Relaxed structures from a DFT study of interstitial H in amorphous In-Ga-Zn oxide (In:Ga:Zn = 1:4:1)

They can include metastable forms and reference structures, such as a clean host or a free molecule. Learned potentials proposed many of the starting structures, and made any amorphous part.

A periodic cell (Ga48HIn12O102Zn12, charge -1), relaxed in r2SCAN:
175
Lattice="12.9534 0 0 0 12.9534 0 0 0 12.9534" pbc="T T T"
O 12.188 5.224 0.029
O 4.679 5.439 0.124
O 3.667 12.098 0.055
Ga 0.093 10.052 0.26
O 1.679 9.101 0.404
O 8.82 9.099 0.544
O 9.92 6.525 0.747
O 2.63 3.45 0.928
Ga 2.87 5.385 1.09
Zn 10.629 8.289 1.316
O 7.343 6.365 1.373
Zn 7.325 9.992 1.483
O 1.212 0.158 1.567
In 7.227 1.8 1.605
Ga 9.731 12.438 1.635
O 5.896 3.386 1.693
O 10.222 3.708 1.691
H 12.692 10.662 1.662
O 9.223 1.276 1.789
Zn 5.497 6.776 1.753
In 12.39 4.66 1.967
Zn 2.888 8.65 2.021
In 2.895 11.839 1.963
O 12.686 2.63 2.089
O 3.624 6.799 2.113
O 11.386 0.065 2.255
O 1.365 5.414 2.33
O 4.009 10.165 2.28
O 8.278 11.539 2.312
Ga 10.925 2.008 2.447
In 1.779 2.07 2.451
In 9.215 5.416 2.56
O 6.391 8.859 2.794
O 3.503 0.72 2.91
O 11.317 8.859 2.986
Ga 12.943 12.456 3.129
O 6.555 0.794 3.343
O 1.565 8.138 3.343
O 1.415 11.189 3.349
Zn 6.076 4.378 3.373
O 11.268 5.624 3.425
O 8.957 7.294 3.547
O 7.977 4.12 3.847
Ga 1.858 6.407 3.792
In 0.172 9.532 3.807
Ga 4.884 1.401 3.881
Ga 7.198 7.623 3.882
Zn 4.952 9.825 3.907
Ga 7.668 12.311 3.875
O 5.894 6.283 3.984
O 0.916 0.764 4.122
O 4.701 3.211 4.146
O 1.639 3.293 4.212
O 11.096 2.163 4.295
Ga 10.098 8.526 4.32
O 12.045 11.387 4.549
O 3.236 5.638 4.802
O 6.571 11.148 4.793
Zn 0.044 2.324 4.859
O 9.245 10.013 4.938
Zn 2.426 12.635 4.862
O 9.128 12.799 4.877
Ga 3.171 3.802 5.003
Ga 11.839 6.076 5.085
O 4.043 8.437 5.148
O 3.617 11.066 5.237
O 0.72 6.26 5.341
Ga 4.623 6.715 5.356
O 4.395 0.809 5.581
Ga 10.127 1.299 5.558
O 11.189 7.746 5.603
Ga 8.007 3.832 5.684
O 7.283 8.176 5.658
O 0.976 9.632 5.848
Ga 7.566 9.978 6.025
Ga 10.09 11.419 5.954
Ga 2.848 9.562 6.052
Ga 0.054 11.26 6.167
O 11.385 4.887 6.39
O 8.46 5.452 6.441
In 5.198 11.917 6.365
O 9.175 2.557 6.469
O 6.595 2.958 6.537
O 1.365 12.472 6.56
O 3.494 3.255 6.727
O 10.867 0.096 6.762
O 12.708 2.129 6.778
Ga 5.023 2.047 6.9
O 5.396 6.064 6.902
O 11.49 10.604 6.988
Ga 1.3 6.188 7.132
O 5.963 10.088 7.071
O 8.706 10.891 7.228
In 7.21 6.899 7.331
O 6.361 0.453 7.446
In 11.679 8.679 7.499
Ga 12.282 3.731 7.558
Ga 0.717 0.791 7.696
O 1.028 4.446 7.707
O 2.988 6.485 7.694
In 9.992 5.61 7.857
O 2.936 9.415 7.903
In 7.875 1.804 8.026
O 0.161 7.287 8.09
Ga 2.398 3.298 8.257
O 10.113 7.66 8.346
O 4.26 11.976 8.253
Ga 4.483 5.459 8.477
Ga 10.963 0.187 8.696
O 4.42 1.707 8.662
O 7.243 8.437 8.783
O 12.776 12.523 8.755
O 9.087 0.223 8.896
O 1.502 1.864 8.932
O 11.256 4.377 8.944
Ga 6.15 9.908 8.863
O 5.956 4.245 8.98
Ga 8.584 11.393 9.008
O 8.259 6.119 9.112
Zn 3.31 7.869 9.069
Ga 3.308 10.725 9.107
Ga 5.528 0.096 9.183
O 8.611 3.346 9.293
O 3.458 4.172 9.429
O 11.436 1.851 9.456
O 6.82 11.507 9.55
O 12.439 9.533 9.555
Ga 8.833 7.989 9.695
O 4.719 6.728 9.839
Ga 4.948 2.967 9.892
Ga 7.482 4.685 9.921
Ga 0.191 7.871 9.879
O 6.617 1.589 10.008
Ga 10.292 3.181 10.059
O 4.725 9.693 10.069
O 9.075 9.894 10.077
Ga 12.889 11.249 10.145
O 2.056 11.444 10.209
O 10.944 11.93 10.33
O 1.916 8.126 10.421
Zn 0.267 2.048 10.541
O 4.701 12.713 10.845
O 12.391 6.514 10.861
O 1.228 3.685 11.233
O 10.027 4.423 11.435
O 9.445 7.372 11.362
Ga 2.917 12.616 11.364
Ga 7.576 1.485 11.544
O 9.427 1.638 11.5
O 6.656 5.098 11.506
Ga 10.676 0.268 11.636
Ga 5.323 6.493 11.578
O 1.997 1.193 11.738
O 4.561 2.934 11.726
Ga 0.578 5.304 11.759
O 6.703 7.831 11.841
Ga 5.468 9.24 11.78
In 9.982 10.053 11.89
O 12.088 1.342 12.036
Ga 10.775 6.075 11.983
O 0.173 11.45 12
Ga 2.703 2.896 12.115
Ga 2.402 7.936 12.16
O 4.213 8.034 12.358
O 2.022 6.156 12.532
Ga 5.46 12.202 12.473
O 7.539 2.956 12.704
O 11.597 9.028 12.698
O 6.19 10.553 12.801
O 9.978 11.951 12.839
Zn 0.41 0.292 12.876
O 6.784 0.436 12.899
Zn 9.535 3.28 12.903
Ga 5.848 3.963 12.856
Ga 8.226 7.351 12.947

A periodic cell (Ga48HIn12O102Zn12, charge -1), relaxed in HSE06:
175
Lattice="12.9534 0 0 0 12.9534 0 0 0 12.9534" pbc="T T T"
O 12.195 5.252 0.048
Ga 8.225 7.348 0.004
O 4.687 5.437 0.129
O 3.673 12.117 0.054
Ga 0.092 10.04 0.241
O 1.664 9.077 0.385
O 8.813 9.097 0.547
O 9.918 6.527 0.757
O 2.629 3.446 0.931
Ga 2.862 5.381 1.093
Zn 10.633 8.288 1.327
O 7.349 6.374 1.386
Zn 7.327 10.003 1.492
O 1.222 0.178 1.557
In 7.219 1.779 1.586
H 12.7 10.654 1.649
Ga 9.738 12.454 1.631
O 5.92 3.381 1.687
O 10.214 3.714 1.7
Zn 5.491 6.757 1.747
O 9.217 1.285 1.788
In 12.389 4.667 1.972
Zn 2.875 8.652 2.008
In 2.905 11.859 1.957
O 12.681 2.648 2.118
O 3.617 6.795 2.103
O 11.386 0.08 2.257
O 1.363 5.408 2.337
O 3.989 10.174 2.283
O 8.292 11.553 2.316
Ga 10.919 2.021 2.459
In 1.775 2.072 2.453
In 9.226 5.423 2.575
O 6.406 8.881 2.82
O 3.502 0.72 2.924
O 11.33 8.851 3.002
Ga 12.95 12.463 3.115
O 6.557 0.79 3.328
O 1.554 8.132 3.331
O 1.419 11.195 3.31
Zn 6.099 4.366 3.378
O 11.274 5.625 3.427
O 8.96 7.3 3.557
Ga 1.856 6.409 3.789
In 0.19 9.547 3.784
Ga 4.893 1.398 3.881
O 7.992 4.146 3.873
Ga 7.201 7.628 3.887
Zn 4.943 9.826 3.902
Ga 7.676 12.316 3.879
O 5.894 6.29 3.98
O 0.92 0.762 4.11
O 4.713 3.207 4.144
O 1.658 3.277 4.209
O 11.085 2.155 4.304
Ga 10.104 8.531 4.328
O 12.072 11.382 4.521
Zn 0.044 2.315 4.849
O 3.236 5.64 4.798
O 6.586 11.163 4.809
Zn 2.433 12.641 4.864
O 9.126 12.795 4.894
Ga 3.184 3.802 4.992
O 9.253 10.015 4.951
Ga 11.838 6.088 5.084
O 4.043 8.438 5.151
O 3.63 11.075 5.248
O 0.717 6.264 5.338
Ga 4.623 6.717 5.349
O 4.423 0.807 5.581
Ga 10.124 1.292 5.568
O 11.173 7.742 5.62
Ga 8.012 3.832 5.703
O 7.296 8.175 5.666
O 1.001 9.646 5.818
Ga 7.571 9.979 6.027
Ga 10.079 11.418 5.979
Ga 2.861 9.57 6.055
Ga 0.061 11.255 6.138
O 11.377 4.904 6.385
In 5.212 11.919 6.371
O 9.163 2.542 6.475
O 8.45 5.45 6.466
O 1.345 12.484 6.549
O 6.598 2.959 6.552
O 3.488 3.243 6.713
O 10.864 0.089 6.771
O 12.696 2.136 6.772
Ga 5.027 2.046 6.902
O 5.387 6.095 6.911
O 11.507 10.59 6.958
Ga 1.288 6.191 7.13
O 5.978 10.095 7.075
O 8.719 10.869 7.248
In 7.205 6.904 7.334
O 6.368 0.454 7.452
Ga 12.269 3.74 7.541
In 11.664 8.682 7.507
Ga 0.699 0.794 7.69
O 1.013 4.451 7.696
O 2.972 6.478 7.696
In 9.991 5.63 7.85
O 2.95 9.422 7.903
In 7.872 1.8 8.034
O 0.152 7.297 8.083
Ga 2.386 3.303 8.234
O 4.279 11.969 8.253
O 10.121 7.658 8.368
Ga 4.473 5.466 8.48
Ga 10.959 0.199 8.703
O 4.427 1.704 8.658
O 7.25 8.433 8.788
O 12.773 12.533 8.763
O 9.085 0.22 8.888
O 1.491 1.874 8.91
O 11.226 4.371 8.915
Ga 6.162 9.909 8.863
O 5.939 4.251 8.982
Ga 8.593 11.39 9.021
O 8.257 6.117 9.106
Zn 3.293 7.864 9.064
Ga 3.324 10.726 9.11
Ga 5.536 0.096 9.182
O 8.592 3.333 9.317
O 3.449 4.166 9.405
O 11.425 1.857 9.466
O 12.443 9.529 9.547
O 6.832 11.501 9.55
Ga 8.834 7.984 9.706
O 4.704 6.723 9.847
Ga 4.932 2.97 9.883
Ga 7.467 4.688 9.908
Ga 0.18 7.863 9.874
O 6.612 1.584 10.008
Ga 10.283 3.189 10.052
O 4.741 9.694 10.068
O 9.079 9.891 10.101
Ga 12.875 11.246 10.134
O 2.073 11.444 10.207
O 10.938 11.939 10.321
O 1.901 8.104 10.419
Zn 0.269 2.048 10.54
O 4.71 12.701 10.842
O 12.388 6.508 10.864
O 1.221 3.685 11.249
O 10.064 4.404 11.449
O 9.429 7.347 11.37
Ga 2.929 12.617 11.354
Ga 7.575 1.484 11.536
O 9.42 1.622 11.508
O 6.647 5.089 11.498
Ga 10.677 0.268 11.632
Ga 5.321 6.487 11.578
O 2.009 1.19 11.726
O 4.548 2.947 11.716
Ga 0.572 5.304 11.768
Ga 5.465 9.231 11.778
O 6.694 7.822 11.857
In 9.957 10.056 11.917
O 12.095 1.322 12.03
Ga 10.771 6.069 11.994
O 0.177 11.434 11.982
Ga 2.696 2.893 12.12
Ga 2.401 7.919 12.15
O 4.206 8.031 12.345
O 2.022 6.144 12.533
Ga 5.461 12.196 12.467
O 7.533 2.947 12.696
O 11.576 9.041 12.701
O 6.176 10.546 12.801
O 9.987 11.952 12.842
Zn 0.425 0.27 12.857
O 6.781 0.432 12.89
Zn 9.528 3.27 12.908
Ga 5.846 3.957 12.851

A periodic cell (Ga48HIn12O102Zn12, charge -1), relaxed in r2SCAN:
175
Lattice="12.9534 0 0 0 12.9534 0 0 0 12.9534" pbc="T T T"
O 12.176 5.169 0.024
Ga 8.213 7.294 0.015
O 11.569 9.26 0.049
O 4.721 5.391 0.177
O 1.675 8.989 0.35
Ga 0.222 10.118 0.342
O 8.697 9.05 0.623
O 9.938 6.524 0.786
O 2.666 3.47 0.899
Ga 2.887 5.381 1.101
O 7.347 6.274 1.38
Zn 10.514 8.325 1.431
Zn 7.001 9.775 1.398
O 1.422 0.276 1.479
In 7.357 1.671 1.604
O 5.962 3.252 1.724
O 10.23 3.661 1.673
Ga 10.097 12.225 1.706
O 11.722 0.239 1.81
Zn 5.495 6.764 1.798
O 9.314 1.085 1.918
In 2.983 11.934 1.889
In 12.393 4.683 1.985
Zn 2.842 8.624 1.96
O 3.608 6.798 2.119
O 0.656 10.794 2.062
O 12.764 2.686 2.197
H 8.545 11.237 2.204
O 7.553 11.416 2.316
Ga 10.973 1.987 2.371
In 1.895 2.138 2.422
O 1.383 5.387 2.368
O 3.838 10.203 2.406
In 9.209 5.394 2.564
O 3.656 0.79 2.796
O 6.195 8.664 2.784
Ga 0.081 12.464 2.881
O 11.258 8.745 3.114
Zn 6.131 4.331 3.349
O 11.236 5.588 3.45
O 1.572 8.149 3.354
O 6.634 0.89 3.46
O 8.895 7.282 3.564
In 0.113 9.497 3.718
Ga 1.837 6.42 3.813
Ga 4.944 1.476 3.86
O 8.017 4.129 3.877
Ga 7.14 7.552 3.928
Zn 4.919 9.809 3.94
Ga 7.552 12.296 3.945
O 1.106 0.59 4.009
O 5.864 6.201 4.031
O 11.172 1.91 4.233
O 4.718 3.261 4.18
O 1.703 3.169 4.27
O 12.332 11.439 4.328
Ga 10.02 8.467 4.433
Zn 0.1 2.142 4.79
O 3.191 5.653 4.853
O 6.484 11.091 4.865
Ga 3.186 3.819 5.04
O 9.152 9.974 5.002
O 9.025 12.709 4.95
Zn 2.595 12.856 5.043
Ga 11.793 6.028 5.12
O 4.036 8.433 5.174
O 3.559 11.102 5.218
O 0.672 6.265 5.35
Ga 4.608 6.702 5.389
Ga 10.098 1.222 5.507
O 4.372 0.832 5.559
Ga 8.039 3.831 5.705
O 11.053 7.633 5.722
O 7.213 8.123 5.696
O 0.998 9.688 5.716
Ga 2.827 9.568 6.032
Ga 0.078 11.313 6.048
Ga 7.488 9.918 6.086
Ga 9.932 11.383 6.079
O 9.189 2.505 6.421
O 11.348 4.811 6.4
In 5.165 11.899 6.387
O 6.616 2.948 6.548
O 8.465 5.441 6.502
O 1.382 12.497 6.557
O 10.83 0.034 6.747
O 12.736 2.084 6.725
O 11.498 10.54 6.736
O 3.52 3.277 6.76
Ga 5.035 2.065 6.907
O 5.375 6.07 6.942
Ga 1.271 6.162 7.14
O 5.886 10.048 7.112
O 8.65 10.792 7.344
O 6.345 0.435 7.425
In 7.198 6.865 7.401
In 11.658 8.701 7.521
Ga 12.257 3.657 7.563
Ga 0.711 0.784 7.711
O 1.006 4.413 7.696
O 2.959 6.457 7.719
In 10.025 5.638 7.895
O 2.868 9.418 7.88
In 7.889 1.787 8.009
O 0.137 7.287 8.082
O 4.21 11.991 8.248
Ga 2.395 3.306 8.271
O 10.141 7.682 8.443
Ga 4.469 5.444 8.505
Ga 10.97 0.186 8.678
O 4.436 1.713 8.661
O 12.777 12.47 8.696
O 7.26 8.453 8.819
O 9.079 0.202 8.886
O 1.521 1.851 8.929
Ga 6.141 9.902 8.888
O 5.966 4.253 8.987
O 11.301 4.404 8.972
Zn 3.327 7.872 9.04
Ga 3.25 10.727 9.08
Ga 8.576 11.385 9.116
Ga 5.512 0.106 9.166
O 8.64 3.372 9.219
O 8.273 6.138 9.164
O 11.459 1.888 9.318
O 3.463 4.152 9.459
O 12.446 9.552 9.543
O 6.786 11.506 9.579
Ga 8.842 8.014 9.761
Ga 4.979 2.962 9.902
Ga 7.507 4.669 9.927
O 4.716 6.709 9.867
Ga 0.186 7.877 9.863
O 6.643 1.596 9.983
Ga 10.301 3.181 10.039
O 4.667 9.656 10.023
O 9.073 9.914 10.197
Ga 12.872 11.272 10.177
O 2.025 11.443 10.217
O 10.981 11.981 10.291
O 1.921 8.1 10.379
Zn 0.297 2.058 10.508
O 4.684 12.743 10.811
O 12.403 6.568 10.923
O 1.242 3.69 11.206
O 9.464 1.719 11.392
O 9.996 4.469 11.4
O 9.465 7.403 11.425
Ga 2.904 12.624 11.357
Ga 7.613 1.477 11.518
O 6.667 5.024 11.522
Ga 10.669 0.309 11.607
Ga 5.333 6.412 11.602
O 2.012 1.21 11.723
O 4.589 2.918 11.733
Ga 5.422 9.152 11.696
Ga 0.568 5.285 11.759
O 6.693 7.768 11.842
O 12.094 1.397 11.946
Ga 10.777 6.081 12.008
Ga 2.725 2.904 12.084
Ga 2.406 7.858 12.102
In 9.891 10.105 12.071
O 0.177 11.493 12.062
O 4.205 7.966 12.36
Ga 5.497 12.169 12.384
O 2.036 6.097 12.524
O 7.588 2.906 12.729
O 6.13 10.476 12.698
O 6.811 0.399 12.833
O 9.857 12.073 12.752
Zn 0.334 0.366 12.929
Zn 9.547 3.325 12.87
Ga 5.881 3.894 12.91
O 3.71 12.003 12.934

A periodic cell (Ga48HIn12O102Zn12, charge -1), relaxed in HSE06:
175
Lattice="12.9534 0 0 0 12.9534 0 0 0 12.9534" pbc="T T T"
Ga 8.211 7.283 0.019
O 11.55 9.26 0.033
O 12.191 5.209 0.053
O 4.723 5.387 0.184
O 1.657 8.981 0.337
Ga 0.204 10.107 0.329
O 8.688 9.042 0.614
O 9.932 6.524 0.792
O 2.666 3.466 0.905
Ga 2.882 5.381 1.105
O 7.348 6.278 1.391
Zn 10.514 8.33 1.429
Zn 7.003 9.775 1.4
O 1.432 0.267 1.477
In 7.356 1.654 1.588
O 5.985 3.244 1.716
O 10.239 3.674 1.683
Ga 10.101 12.219 1.717
O 11.724 0.25 1.823
Zn 5.488 6.775 1.803
O 9.316 1.113 1.887
In 3.019 11.972 1.879
In 12.397 4.682 1.996
Zn 2.812 8.634 1.957
O 0.614 10.786 2.043
O 3.596 6.805 2.11
O 12.766 2.694 2.224
H 8.495 11.275 2.172
O 7.511 11.427 2.314
Ga 10.971 1.989 2.379
In 1.891 2.131 2.418
O 1.385 5.376 2.377
O 3.788 10.225 2.436
In 9.224 5.403 2.573
O 3.668 0.81 2.785
O 6.194 8.667 2.794
Ga 0.082 12.455 2.873
O 11.261 8.736 3.12
Zn 6.154 4.324 3.348
O 1.545 8.137 3.344
O 6.641 0.89 3.45
O 11.245 5.595 3.45
O 8.892 7.283 3.575
In 0.11 9.501 3.703
Ga 1.836 6.42 3.811
Ga 4.956 1.478 3.857
O 8.032 4.155 3.894
Ga 7.138 7.553 3.933
Zn 4.91 9.811 3.94
Ga 7.559 12.298 3.945
O 1.121 0.567 3.999
O 5.861 6.207 4.032
O 11.164 1.901 4.239
O 4.738 3.26 4.184
O 1.728 3.139 4.265
O 12.344 11.43 4.322
Ga 10.021 8.471 4.433
Zn 0.105 2.12 4.777
O 3.192 5.651 4.847
O 6.499 11.101 4.878
Ga 3.199 3.817 5.026
O 9.163 9.973 5.016
O 9.022 12.704 4.966
Ga 11.794 6.045 5.117
Zn 2.603 12.859 5.07
O 4.034 8.434 5.179
O 3.58 11.111 5.246
O 0.673 6.267 5.349
Ga 4.605 6.703 5.386
Ga 10.095 1.213 5.513
O 4.392 0.831 5.555
Ga 8.042 3.831 5.716
O 11.053 7.643 5.724
O 7.225 8.127 5.7
O 1.024 9.701 5.689
Ga 2.841 9.577 6.041
Ga 0.089 11.302 6.035
Ga 7.503 9.921 6.09
Ga 9.941 11.38 6.089
O 9.178 2.493 6.421
O 11.341 4.835 6.394
In 5.186 11.901 6.395
O 8.454 5.437 6.519
O 6.62 2.949 6.56
O 1.359 12.51 6.557
O 12.728 2.095 6.719
O 3.513 3.265 6.745
O 11.515 10.531 6.731
O 10.833 0.029 6.75
Ga 5.037 2.066 6.906
O 5.366 6.103 6.955
Ga 1.261 6.17 7.139
O 5.912 10.058 7.117
O 6.352 0.44 7.427
In 7.195 6.872 7.399
O 8.675 10.776 7.358
Ga 12.247 3.671 7.54
In 11.642 8.702 7.529
Ga 0.692 0.793 7.711
O 0.993 4.422 7.687
O 2.946 6.454 7.72
In 10.016 5.646 7.889
O 2.883 9.428 7.886
In 7.888 1.786 8.014
O 0.131 7.3 8.077
Ga 2.384 3.315 8.247
O 4.235 11.985 8.248
Ga 4.46 5.454 8.511
O 10.145 7.673 8.452
Ga 10.967 0.196 8.678
O 4.444 1.711 8.655
O 12.778 12.485 8.712
O 7.268 8.447 8.826
O 9.077 0.2 8.871
O 1.512 1.866 8.911
O 11.267 4.389 8.939
Ga 6.161 9.905 8.89
O 5.947 4.258 8.986
Zn 3.305 7.867 9.042
Ga 3.273 10.731 9.088
Ga 8.597 11.38 9.125
Ga 5.525 0.11 9.164
O 8.621 3.361 9.241
O 8.266 6.132 9.152
O 11.451 1.887 9.331
O 3.452 4.148 9.435
O 12.447 9.546 9.538
O 6.808 11.503 9.578
Ga 8.846 8.007 9.769
Ga 4.962 2.965 9.894
Ga 7.487 4.671 9.912
O 4.696 6.704 9.88
Ga 0.174 7.869 9.863
O 6.641 1.595 9.983
Ga 10.291 3.179 10.037
O 4.689 9.658 10.021
O 9.081 9.906 10.219
Ga 12.857 11.268 10.168
O 2.048 11.445 10.218
O 10.967 11.983 10.269
O 1.904 8.084 10.384
Zn 0.304 2.059 10.511
O 4.698 12.731 10.804
O 12.4 6.554 10.92
O 1.238 3.693 11.228
Ga 2.922 12.629 11.349
O 9.461 1.71 11.387
O 10.048 4.439 11.419
O 9.443 7.358 11.425
Ga 7.616 1.484 11.51
O 6.655 5.016 11.513
Ga 10.671 0.309 11.591
Ga 5.326 6.404 11.608
O 2.027 1.207 11.719
O 4.578 2.93 11.723
Ga 5.419 9.14 11.693
Ga 0.566 5.287 11.773
O 12.105 1.373 11.938
O 6.678 7.756 11.859
Ga 10.776 6.07 12.02
O 0.173 11.474 12.043
Ga 2.721 2.903 12.093
Ga 2.401 7.852 12.101
In 9.868 10.121 12.098
O 4.195 7.968 12.352
Ga 5.513 12.164 12.371
O 2.036 6.095 12.53
O 7.586 2.902 12.722
O 6.114 10.466 12.695
O 9.877 12.079 12.742
O 6.817 0.399 12.82
Zn 0.338 0.337 12.923
Zn 9.548 3.307 12.881
Ga 5.881 3.89 12.906
O 3.731 12.029 12.933

A periodic cell (Ga48HIn12O102Zn12, charge -1), relaxed in r2SCAN:
175
Lattice="12.9534 0 0 0 12.9534 0 0 0 12.9534" pbc="T T T"
O 4.678 5.412 0.046
O 3.692 12.07 0.044
Zn 9.242 3.79 0.143
O 12.207 5.295 0.058
H 11.43 2.56 0.261
O 1.766 9.008 0.338
O 8.842 9.282 0.367
Ga 0.322 10.138 0.355
O 9.944 6.73 0.607
O 2.669 3.424 0.902
O 10.873 2.997 0.966
Ga 2.912 5.35 1.075
O 7.262 6.773 1.213
Zn 10.578 8.458 1.229
Zn 7.34 10.043 1.415
Zn 5.418 6.891 1.48
O 1.312 0.259 1.581
Ga 9.621 12.519 1.615
O 5.822 3.543 1.781
In 12.483 4.571 1.942
In 2.916 11.923 1.93
O 3.625 6.811 2.05
Zn 2.795 8.603 2.019
O 0.647 10.739 2.122
O 11.436 12.946 2.082
O 9.238 1.279 2.221
In 7.542 2.427 2.187
In 9.1 5.486 2.257
O 1.468 5.257 2.388
O 8.296 11.509 2.35
Ga 11.096 1.828 2.489
In 1.973 2.105 2.504
O 12.874 2.604 2.46
O 3.724 10.195 2.489
O 6.384 9.043 2.815
O 3.638 0.75 2.875
O 11.193 8.896 2.942
Ga 0.005 12.36 2.96
O 11.26 5.464 3.346
O 1.46 8.016 3.303
O 6.643 0.897 3.453
Zn 5.923 4.525 3.453
O 8.896 7.227 3.491
Ga 1.831 6.329 3.829
Ga 7.145 7.675 3.754
In 0.061 9.398 3.76
Ga 4.96 1.434 3.921
O 7.744 3.789 3.913
Zn 4.961 9.886 3.916
Ga 7.689 12.354 3.87
O 5.853 6.361 3.965
O 1.047 0.465 4.101
O 11.168 1.987 4.34
O 4.727 3.217 4.265
Ga 10.029 8.445 4.28
O 1.789 3.048 4.396
O 12.248 11.328 4.412
Zn 0.124 2.11 4.82
O 3.253 5.629 4.816
O 6.577 11.193 4.803
O 9.155 12.707 4.932
Ga 11.792 5.934 5.021
O 9.241 9.929 4.985
Ga 3.223 3.808 5.135
O 4.023 8.455 5.109
Zn 2.583 12.823 5.113
O 3.607 11.123 5.236
O 0.685 6.125 5.344
Ga 4.623 6.753 5.362
O 11.246 7.676 5.464
O 4.365 0.828 5.624
Ga 10.141 1.208 5.606
O 7.248 8.137 5.58
Ga 7.946 3.685 5.73
O 1.041 9.663 5.69
Ga 2.872 9.584 6.021
Ga 7.521 9.925 5.981
Ga 10.014 11.349 6.039
Ga 0.091 11.251 6.093
O 11.359 4.839 6.417
O 8.444 5.331 6.414
In 5.241 11.916 6.374
O 9.162 2.444 6.505
O 1.373 12.438 6.647
O 6.584 2.9 6.699
O 12.714 2.064 6.779
O 10.885 12.951 6.817
O 3.55 3.316 6.868
O 5.39 6.05 6.886
O 11.527 10.503 6.857
Ga 5.009 2.029 6.99
O 5.889 10.027 7.004
Ga 1.277 6.138 7.135
In 7.241 6.849 7.247
O 8.622 10.851 7.227
In 11.645 8.575 7.392
O 6.374 0.401 7.5
Ga 12.272 3.671 7.553
O 2.975 6.417 7.682
Ga 0.688 0.756 7.757
O 1.005 4.413 7.757
In 9.922 5.444 7.907
O 2.888 9.391 7.862
In 7.885 1.756 8.125
O 0.198 7.326 8.064
O 10.095 7.567 8.236
O 4.236 11.966 8.223
Ga 2.382 3.302 8.352
Ga 4.481 5.394 8.459
O 7.31 8.464 8.633
O 4.415 1.657 8.731
Ga 10.974 0.12 8.755
Ga 6.116 9.838 8.788
O 12.768 12.471 8.803
O 9.11 0.135 8.944
O 1.486 1.845 8.968
O 5.946 4.218 9.004
O 11.266 4.271 8.983
Zn 3.337 7.837 9.006
Ga 8.51 11.349 8.997
O 8.216 6.126 9.083
Ga 3.291 10.701 9.056
Ga 5.515 0.055 9.209
O 8.656 3.41 9.218
O 3.468 4.144 9.519
O 6.758 11.422 9.538
O 11.419 1.766 9.564
Ga 8.859 8.024 9.6
O 12.444 9.555 9.64
O 4.746 6.695 9.781
Ga 4.994 2.921 9.939
Ga 7.485 4.679 9.909
Ga 0.227 7.904 9.859
O 4.684 9.623 9.985
O 9.149 9.92 10.012
O 6.649 1.588 10.072
Ga 10.241 3.13 10.171
Ga 0.026 11.242 10.228
O 2.064 11.414 10.188
O 1.968 8.073 10.385
Zn 0.25 2.079 10.544
O 11.056 11.933 10.505
O 12.421 6.54 10.847
O 4.684 12.647 10.834
O 9.522 7.457 11.236
O 1.211 3.678 11.258
O 9.4 1.719 11.387
O 9.971 4.513 11.446
Ga 2.913 12.575 11.372
O 6.702 5.034 11.527
Ga 5.401 6.445 11.492
O 6.766 7.856 11.555
Ga 10.671 0.415 11.652
O 2.014 1.182 11.713
Ga 7.577 1.446 11.686
Ga 5.49 9.212 11.671
O 4.58 2.871 11.761
Ga 0.577 5.315 11.761
In 10.108 10.271 11.798
Ga 10.795 6.148 11.926
O 12.106 1.458 12.143
Ga 2.721 2.884 12.086
Ga 2.495 7.854 12.106
O 0.376 11.531 12.095
O 4.31 7.962 12.334
O 2.042 6.113 12.532
Ga 5.505 12.179 12.45
Ga 8.257 7.554 12.755
O 6.091 10.469 12.81
O 9.867 12.145 12.814
O 6.902 0.252 12.865
Zn 0.48 0.373 12.882
O 7.49 2.892 12.878
Ga 5.824 3.902 12.9
O 11.677 9.375 12.856
